Relaxed structures: I4/mmm In(110) on Fm-3m PrH2(110)

6 cells of In(110) on 3 of PrH2(110), with [1-11] along [1-1-2]; the film is strained by +2.2% and −3.7% in the plane and +2.1% along its normal. The learned potential PET-MAD placed the film on the substrate, for up to three pairs of terminations. DFT then relaxed up to 6 Å on each side of the interface, with the rest of the substrate held and the rest of the film rigid, and the same atoms of each slab alone.

The interface (H36In30Pr18), relaxed in r2SCAN+rVV10:
84
Lattice="3.9185 5.5415 0 -7.8369 5.5415 0 0 0 35.84" pbc="T T F"
H -0.001 1.442 6.812
H -3.922 4.101 6.821
H -0.004 4.101 6.821
H -3.919 6.984 6.812
H 0 6.984 6.812
H -3.922 9.643 6.821
Pr -1.958 2.776 7.056
Pr 1.961 2.776 7.056
Pr -1.958 8.318 7.056
Pr -3.923 5.543 8.845
Pr -0.004 5.543 8.845
Pr 3.914 5.543 8.845
H -1.968 1.394 8.88
H -1.965 4.153 8.877
H 1.953 4.153 8.877
H -5.886 6.935 8.88
H -1.968 6.935 8.88
H -1.965 9.694 8.877
H -0.004 1.355 10.888
Pr -1.961 2.773 10.894
Pr 1.958 2.773 10.894
H -3.925 4.19 10.889
H -0.006 4.19 10.889
H -3.923 6.896 10.888
H -0.004 6.896 10.888
Pr -1.961 8.314 10.894
H -3.925 9.732 10.889
H -5.867 4.165 12.84
H -1.951 4.163 12.844
H 1.972 4.16 12.845
Pr -7.826 5.54 12.816
Pr -3.909 5.542 12.806
Pr 0.01 5.538 12.796
H -5.867 6.916 12.836
H -1.945 6.921 12.843
H 1.972 6.914 12.838
Pr -1.929 2.753 14.834
H -3.885 4.174 14.819
H 0.026 4.158 14.794
H -3.894 6.917 14.812
H 0.025 6.915 14.797
Pr -5.854 8.288 14.834
Pr -1.928 8.329 14.842
H -3.9 9.719 14.85
H 0.027 1.342 14.852
H -1.928 6.725 16.435
H -5.852 4.344 16.494
H -1.913 4.316 16.48
H 1.997 4.298 16.494
H 2.01 6.715 16.465
H -5.862 6.772 16.545
Pr -3.885 5.543 16.815
Pr 0.04 5.53 16.759
Pr -3.895 11.057 16.889
In -1.022 2.775 18.659
In -0.198 8.382 18.781
In -3.845 8.249 19.005
In -1.728 5.846 19.518
In 1.663 4.854 19.58
In -5.718 5.49 19.61
In 1.347 7.276 21.5
In -5.959 7.974 21.643
In -1.486 8.692 21.641
In -3.992 10.802 21.72
In -0.619 4.206 21.774
In -3.538 6.082 21.802
In -1.716 2.846 24.329
In -4.328 4.694 24.329
In 0.243 5.617 24.329
In -6.941 6.541 24.329
In -2.369 7.464 24.329
In -4.981 9.312 24.329
In 0.568 3.302 26.685
In -2.044 5.15 26.685
In 2.527 6.073 26.685
In -4.656 6.997 26.685
In -0.085 7.92 26.685
In -2.697 9.768 26.685
In -1.718 2.844 29.057
In -4.33 4.691 29.057
In 0.241 5.615 29.057
In -6.942 6.538 29.057
In -2.371 7.462 29.057
In -4.983 9.309 29.057

The strained slab of I4/mmm In(110) alone (In30), relaxed in r2SCAN+rVV10:
30
Lattice="3.9185 5.5415 0 -7.8369 5.5415 0 0 0 23.04" pbc="T T F"
In -0.758 2.164 6.538
In -3.365 4.017 6.537
In 1.195 4.937 6.535
In -5.982 5.86 6.536
In -1.413 6.792 6.536
In -4.027 8.636 6.54
In 1.54 2.614 8.969
In -1.07 4.464 8.97
In 3.499 5.385 8.97
In -3.681 6.314 8.969
In 0.888 7.233 8.967
In -1.72 9.086 8.97
In -0.617 2.066 11.526
In -3.229 3.914 11.526
In 1.343 4.837 11.526
In -5.841 5.761 11.526
In -1.27 6.684 11.526
In -3.882 8.532 11.526
In 1.667 2.522 13.882
In -0.945 4.37 13.882
In 3.627 5.293 13.882
In -3.557 6.217 13.882
In 1.014 7.14 13.882
In -1.598 8.988 13.882
In -0.618 2.064 16.254
In -3.231 3.911 16.254
In 1.341 4.835 16.254
In -5.843 5.758 16.254
In -1.272 6.682 16.254
In -3.884 8.529 16.254
